Relaxed structures from a DFT study of an O vacancy near the interface of orthorhombic Hf0.5Zr0.5O2(100) on amorphous SiO2

They can include metastable forms and reference structures, such as a clean host or a free molecule. Learned potentials proposed many of the starting structures, and made any amorphous part.

A periodic cell (Hf50O347Si74Zr50, charge +1, net moment 1 μB), relaxed in HSE06:
521
Lattice="11.3553 11.343 0 -11.2586 11.343 0 0 0 25.8547" pbc="T T T"
O -1.602 7.979 0.027
O -1.553 19.332 0.027
O 2.9 6.007 0.14
O -0.096 10.257 0.061
O -0.04 21.592 0.08
O -6.327 7.629 0.221
O 4.976 7.66 0.229
O -4.016 8.838 0.25
O -4.521 12.413 0.173
O 6.814 12.411 0.19
O 2.95 17.333 0.164
O 0.371 6.793 0.318
O 7.286 8.86 0.253
O -1.946 13.233 0.289
O 9.383 13.234 0.292
O 0.413 18.132 0.321
O -8.83 10.901 0.387
O 2.461 10.928 0.377
O -6.331 15.501 0.403
O 4.965 15.469 0.404
Hf 1.149 16.315 0.947
Zr -2.163 4.12 0.968
Hf 1.121 5 0.97
Hf -7.739 9.231 0.983
Hf 3.571 9.3 1.042
Zr -8.837 13.161 1.003
Zr 2.47 13.181 0.954
Zr -2.137 15.478 0.951
Zr -0.011 8.598 1.214
Zr 0.04 19.93 1.23
Zr 4.663 5.864 1.283
Zr -4.457 10.687 1.27
Zr 6.84 10.69 1.293
Zr 4.716 17.164 1.305
Hf -3.066 7.392 1.408
Hf -0.79 11.951 1.435
Hf -5.334 14.146 1.367
Hf 5.979 14.122 1.371
Hf -3.026 18.751 1.404
Hf 10.513 11.942 1.453
O -2.509 10.749 1.747
O 8.798 10.756 1.767
O 4.296 12.968 1.789
O -0.36 3.719 1.863
O -4.703 6.207 1.879
O 1.867 8.478 1.884
O -7.02 13.037 1.903
O -0.345 15.072 1.85
O -4.661 17.565 1.877
O 1.925 19.835 1.895
O -5.986 10.137 2.422
O 5.314 10.102 2.406
O -3.578 14.691 2.433
O 7.748 14.674 2.443
O 2.07 14.768 2.439
O 0.92 1.096 2.481
O 2.046 3.382 2.512
O 0.979 12.45 2.462
O -2.402 5.608 2.602
O 3.176 5.613 2.616
O -7.139 7.947 2.647
O -1.403 7.941 2.573
O -2.367 16.964 2.59
O -1.36 19.281 2.575
O 4.16 7.926 2.654
O -0.281 10.242 2.698
O -4.746 12.368 2.719
O 3.271 16.951 2.668
O -0.226 21.577 2.717
O 6.526 12.372 2.756
O 0.709 6.18 2.933
O -3.823 8.71 2.948
O 0.762 17.531 2.939
O 7.483 8.715 2.955
O 3.011 10.764 3.04
O -5.97 15.428 2.998
O 5.348 15.405 2.997
O -1.508 1.644 3.117
O -8.279 10.882 3.101
O -1.467 12.988 3.1
Zr 0.26 2.843 3.637
Zr 2.418 7.371 3.614
Zr -6.583 11.825 3.619
Zr 4.635 11.864 3.619
Zr 0.312 14.206 3.618
Zr 2.484 18.688 3.622
Zr -4.237 5.119 3.659
Zr -2.042 9.707 3.73
Zr 9.266 9.702 3.739
Zr -4.193 16.48 3.658
Hf 3.432 4.164 3.979
Hf -0.991 6.312 4.03
Hf -5.644 8.585 3.966
Hf 5.649 8.606 3.962
Hf -10.049 10.903 4.011
Hf 1.253 10.902 3.988
Hf -3.295 13.172 4.012
Hf 7.997 13.162 4.031
Hf 3.481 15.435 4.022
Hf -0.948 17.65 4.022
O -5.456 6.547 4.478
O 5.827 6.548 4.472
O 1.254 8.816 4.504
O -3.212 11.124 4.53
O 8.116 11.117 4.546
O 3.562 13.35 4.468
O -0.909 15.598 4.525
O 1.342 20.171 4.526
O -0.898 4.262 4.555
O -6.226 10.329 5.033
O 5.068 10.355 5.03
O 0.556 12.643 5.03
O 0.509 1.29 5.068
O 2.745 5.829 5.092
O -1.726 8.103 5.057
O -3.96 14.908 5.053
O 7.359 14.913 5.064
O 2.809 17.172 5.121
O -1.68 19.443 5.061
O 1.821 3.474 5.236
O -2.813 5.825 5.226
O 1.736 14.907 5.229
O -2.783 17.176 5.222
O -7.346 8.082 5.265
O 3.946 8.09 5.259
O -0.594 10.391 5.273
O -5.139 12.648 5.286
O 6.249 12.647 5.348
O -0.536 21.723 5.295
O 0.205 6.548 5.721
O -4.316 8.84 5.663
O 6.974 8.835 5.66
O 2.477 11.108 5.716
O -8.775 11.156 5.716
O -6.575 15.61 5.678
O 4.747 15.621 5.709
O 0.248 17.895 5.713
O -2.096 13.377 5.752
O 9.226 13.384 5.759
Zr -2.197 4.089 6.315
Zr 4.574 6.357 6.281
Zr 0.074 8.646 6.276
Zr -4.453 10.902 6.283
Zr 6.847 10.896 6.292
Zr 2.357 13.157 6.288
Zr -2.151 15.435 6.304
Zr 4.627 17.692 6.289
Zr 0.124 19.979 6.286
Zr -9.01 13.122 6.403
Hf -3.181 7.435 6.595
Hf -7.653 9.686 6.615
Hf 3.645 9.693 6.614
Hf -0.896 11.99 6.614
Hf 10.378 11.975 6.632
Hf -5.407 14.245 6.648
Hf -3.139 18.781 6.594
Hf 1.36 5.131 6.656
Hf 5.905 14.232 6.672
Hf 1.415 16.491 6.658
O -4.875 6.255 7.112
O 1.919 8.585 7.132
O -7.134 13.119 7.141
O -4.84 17.592 7.102
O 1.972 19.95 7.147
O -0.347 3.975 7.169
O -2.637 10.856 7.174
O 8.665 10.852 7.191
O 4.179 13.11 7.193
O -0.315 15.348 7.169
O 0.79 1.131 7.634
O -1.411 7.97 7.641
O -5.907 10.255 7.644
O 0.873 12.493 7.592
O -1.37 19.31 7.642
O 3.135 5.666 7.667
O 5.401 10.247 7.653
O -3.639 14.797 7.712
O 7.673 14.794 7.722
O 3.194 17.024 7.689
O -2.525 5.7 7.844
O -0.279 10.236 7.824
O -2.491 17.048 7.839
O -0.237 21.568 7.848
O -7.038 8.002 7.867
O 4.265 7.989 7.859
O -4.745 12.526 7.949
O 2.033 14.758 7.936
O 1.969 3.396 7.969
O 6.562 12.521 7.988
O 0.759 6.272 8.327
O -3.786 8.587 8.316
O 7.515 8.582 8.316
O 0.808 17.641 8.333
O -1.547 1.782 8.427
O 3.067 10.84 8.367
O -8.25 10.877 8.355
O -1.488 13.124 8.41
O -6.025 15.319 8.4
O 5.293 15.327 8.417
Zr -4.364 5.235 8.917
Zr 2.495 7.443 8.875
Zr 9.213 9.745 8.901
Zr -2.088 9.755 8.884
Zr 0.227 14.242 8.949
Zr -4.32 16.577 8.911
Zr 2.552 18.788 8.886
Zr 0.157 2.9 8.986
Zr -6.513 12 8.954
Zr 4.787 11.995 8.967
Hf 1.219 10.838 9.146
Hf -1.094 6.441 9.186
Hf -10.089 10.822 9.173
Hf -1.048 17.773 9.18
Hf -5.599 8.719 9.288
Hf 5.7 8.72 9.287
Hf -3.329 13.288 9.344
Hf 3.425 4.048 9.359
Hf 7.972 13.285 9.364
Hf 3.474 15.393 9.355
O 1.208 8.781 9.644
O -5.6 6.629 9.681
O 5.702 6.626 9.676
O 1.267 20.123 9.666
O -0.989 4.381 9.834
O -0.942 15.715 9.82
O -3.012 11.298 9.957
O 8.303 11.297 9.976
O -7.725 13.325 9.983
O 3.586 13.328 9.994
O 0.632 1.226 10.119
O 0.686 12.577 10.099
O 2.732 5.841 10.245
O -1.705 8.178 10.228
O -6.135 10.493 10.224
O 5.168 10.484 10.245
O -1.652 19.51 10.231
O 2.783 17.187 10.253
O -2.888 5.992 10.399
O -0.593 10.398 10.358
O -3.955 15.069 10.401
O 7.355 15.069 10.414
O -2.844 17.331 10.395
O -0.545 21.73 10.379
O -7.409 8.219 10.544
O 3.892 8.217 10.534
O 1.607 3.555 10.643
O -5.065 12.819 10.615
O 6.244 12.815 10.638
O 1.658 14.902 10.624
O -4.285 8.983 10.934
O 7.032 8.981 10.926
O 0.014 6.577 11.006
O -6.594 15.669 11.039
O 4.715 15.669 11.046
O 0.057 17.911 11.009
O -2.136 2.235 11.141
O -9.032 10.862 11.123
O 2.263 10.863 11.111
O -2.1 13.575 11.128
Zr 4.452 6.427 11.44
Zr 0.128 8.688 11.444
Zr 4.505 17.766 11.446
Zr -2.269 4.299 11.504
Zr -9.084 12.911 11.522
Zr 2.222 12.909 11.514
Zr -2.217 15.641 11.49
Zr 0.172 20.017 11.457
Zr -4.572 10.989 11.674
Zr 6.739 10.983 11.687
Hf -1.274 11.776 11.662
Hf 10.037 11.773 11.677
Hf -3.074 7.583 11.832
Hf -3.027 18.921 11.832
Hf 1.226 5.283 11.859
Hf 1.28 16.624 11.853
O -4.924 6.409 12.149
O 6.38 6.41 12.143
Hf -5.354 14.413 12.11
Hf 5.951 14.409 12.118
O 1.818 8.265 12.278
Hf -7.96 9.514 12.326
Hf 3.349 9.527 12.313
O 1.865 19.596 12.288
O -0.447 4.008 12.527
O -0.397 15.351 12.51
O 0.274 1.503 12.61
O -2.859 11.15 12.579
O 8.452 11.151 12.595
O 0.316 12.846 12.595
O 3.002 5.84 12.824
O 3.054 17.178 12.829
O -1.416 8.207 12.875
O -0.352 10.353 12.937
O -1.373 19.551 12.884
O -2.531 5.833 12.987
O 3.51 12.346 12.961
O -7.798 12.361 12.972
O -2.483 17.172 12.982
O -0.297 21.692 12.951
O -6.147 10.422 13.073
O 5.165 10.415 13.08
O -5.185 12.635 13.124
O 6.123 12.632 13.138
O -6.69 7.769 13.174
O 4.614 7.771 13.165
O -3.809 15.183 13.22
O 7.5 15.184 13.226
O 1.888 3.297 13.282
O 1.936 14.632 13.269
Si 0.278 2.887 13.424
Si 0.323 14.23 13.409
O -4.019 8.319 13.518
O 7.284 8.319 13.514
Si -5.199 7.271 13.564
Si 6.104 7.271 13.558
O -6.732 14.785 13.565
O 4.57 14.776 13.568
O 0.803 5.871 13.774
Si -6.474 11.875 13.781
Si 4.832 11.867 13.782
O 0.85 17.206 13.769
Si -0.976 9.301 14.017
Si -0.926 20.641 14.028
Si -3.494 5.186 14.145
Si -3.45 16.528 14.14
O -8.602 9.873 14.182
O 2.705 9.882 14.172
Si 2.279 6.147 14.32
Si 2.324 17.48 14.321
Si 3.165 3.53 14.387
Si 3.206 14.863 14.385
O -4.818 6.056 14.608
O -4.775 17.398 14.6
O 0.306 8.747 14.809
O 0.354 20.078 14.817
O -0.276 2.674 14.875
O -0.232 14.028 14.859
O -2.107 9.609 15.128
O 9.207 9.613 15.142
O 2.901 4.914 15.167
O 2.532 7.467 15.189
Si 1.872 8.952 15.179
O 2.938 16.243 15.169
O 2.58 18.797 15.192
Si 1.921 20.282 15.187
O -6.503 12.031 15.406
O 4.797 12.02 15.406
O -2.614 5.007 15.481
O -8.39 13.72 15.485
O 2.907 13.705 15.476
O -2.578 16.354 15.482
O -10.897 11.64 16.009
O 0.398 11.646 15.98
Si -0.252 1.768 16.212
Si -0.204 13.121 16.195
O -1.786 7.364 16.45
Si -7.156 13.184 16.376
Si 4.143 13.176 16.37
O -6.192 14.493 16.545
O 5.102 14.49 16.533
O -1.742 18.708 16.457
Si -2.094 8.951 16.626
O -1.754 12.936 16.6
O 9.552 12.919 16.614
Si -2.037 20.296 16.638
Si -1.901 5.78 16.727
O 1.781 9.569 16.693
Si -1.86 17.123 16.728
O 1.837 20.893 16.701
O -0.467 16.362 17.048
O -0.51 5.019 17.06
Si 0.542 10.506 17.147
Si 0.608 21.836 17.168
O 0.534 2.64 17.32
O 0.589 13.991 17.299
O 7.535 14.408 17.331
O -3.515 9.148 17.427
O 7.799 9.158 17.434
O -0.857 9.69 17.385
O -3.766 14.407 17.355
O -0.795 21.026 17.403
Si 6.075 14.921 17.75
Si -5.225 14.92 17.769
O -7.588 12.749 17.881
O 3.716 12.738 17.875
Si -2.552 13.51 17.876
Si 8.74 13.511 17.874
Si -0.232 3.817 18.126
O -2.691 5.578 18.102
Si -0.176 15.164 18.113
O 6.13 16.498 18.138
O -2.64 16.916 18.11
O -5.173 16.497 18.157
O -10.42 11.307 18.531
O 0.838 11.342 18.504
O -1.581 3.104 18.707
O -3.138 12.269 18.706
O 8.132 12.287 18.715
O -1.514 14.442 18.708
Si -4.228 8.912 18.894
Si 7.091 8.918 18.901
Si -3.987 5.807 18.996
O 5.589 14.096 19.047
Si -3.933 17.153 19.008
O -5.714 14.091 19.064
O -5.84 9.062 19.184
O 5.481 9.075 19.192
O 0.657 4.324 19.347
O -4.008 7.376 19.294
O 7.309 7.381 19.294
Si 4.288 13.191 19.343
O 0.715 15.684 19.326
Si -7.017 13.188 19.355
O 1.312 6.874 19.696
O 1.33 18.247 19.697
O -3.512 9.945 19.908
O 7.82 9.947 19.913
O 0.594 9.351 20.026
Si 0.326 10.923 19.978
Si -2.794 11.383 20.004
Si 8.513 11.397 20.002
Si 0.38 22.286 20.005
O -1.227 11.194 20.147
O 10.088 11.253 20.105
O -6.569 11.868 20.143
O 4.747 11.884 20.147
O 0.608 20.712 20.121
O -3.856 5.047 20.407
Si 1.163 5.418 20.386
O -8.212 8.721 20.415
O 3.106 8.704 20.422
O -7.963 13.99 20.416
O 3.329 14.002 20.384
O -3.804 16.403 20.425
Si 1.213 16.779 20.368
Si 1.57 8.217 20.563
Si -6.608 8.791 20.608
Si 4.709 8.796 20.613
Si 1.612 19.571 20.588
O 2.681 16.436 20.915
O 2.614 5.062 20.964
O 1.061 11.737 21.145
O -10.261 11.774 21.176
O -6.186 15.697 21.248
O 5.122 15.681 21.237
O -3.265 12.206 21.286
O 8.049 12.192 21.302
O -6.105 7.442 21.353
O 5.229 7.453 21.356
Si 3.605 15.238 21.428
Si 3.566 3.883 21.464
O 0.175 5.531 21.669
O -6.235 9.931 21.701
O 5.066 9.942 21.705
Si -6.568 11.498 21.723
Si 4.739 11.51 21.725
Si 6.634 15.94 21.69
Si -4.674 15.953 21.705
O 0.238 16.861 21.664
O 1.059 7.95 22.083
O 1.157 19.262 22.116
O -4.03 14.591 22.261
O 7.285 14.585 22.252
O -7.984 11.747 22.405
O 3.319 11.769 22.394
Si -4.015 12.997 22.435
Si 7.297 12.993 22.443
O -5.507 12.394 22.545
Si -9.555 11.974 22.598
Si 1.744 11.971 22.572
O 5.803 12.396 22.555
O -4.784 5.757 22.821
Si 0.457 6.633 22.827
O -4.738 17.11 22.84
Si 0.52 17.949 22.836
Si -5.818 7.002 22.884
Si 5.496 7.023 22.894
O 3.382 14.998 23.021
O 3.376 3.639 23.064
O 1.414 2.097 23.221
O 1.422 13.444 23.166
O 4.118 6.688 23.651
O -0.89 6.77 23.701
O -5.11 8.196 23.745
O -10.062 10.895 23.709
O 1.239 10.899 23.689
O 4.168 17.989 23.652
O -0.832 18.116 23.697
O 1.634 6.234 23.845
O 6.202 8.22 23.753
O -3.173 12.742 23.799
O 8.142 12.748 23.807
O 1.68 17.517 23.863
Si 2.532 14.178 24.131
Si 2.529 2.828 24.185
Si 2.85 6.95 24.651
Si 2.902 18.238 24.651
O -7.918 13.077 25.041
O 3.345 13.081 24.976
O 2.745 19.774 25.14
O 2.699 8.475 25.162
Si -5.388 8.656 25.246
Si 5.908 8.688 25.25
Si -1.09 6.443 25.288
Si -10.149 11.083 25.293
Si 1.15 11.092 25.272
Si -3.325 13.25 25.295
Si 7.999 13.252 25.304
Si -1.049 17.797 25.284
O 1.891 3.561 25.549
O 1.906 14.916 25.493
O -0.568 16.151 25.541
O -0.592 4.805 25.557
O -6.068 10.076 25.636
O 5.234 10.109 25.641
O -3.806 14.752 25.658
O 7.516 14.751 25.672
O 0.615 1.203 25.821
O -2.634 5.89 25.844
O 0.643 12.556 25.794
O -2.601 17.251 25.832
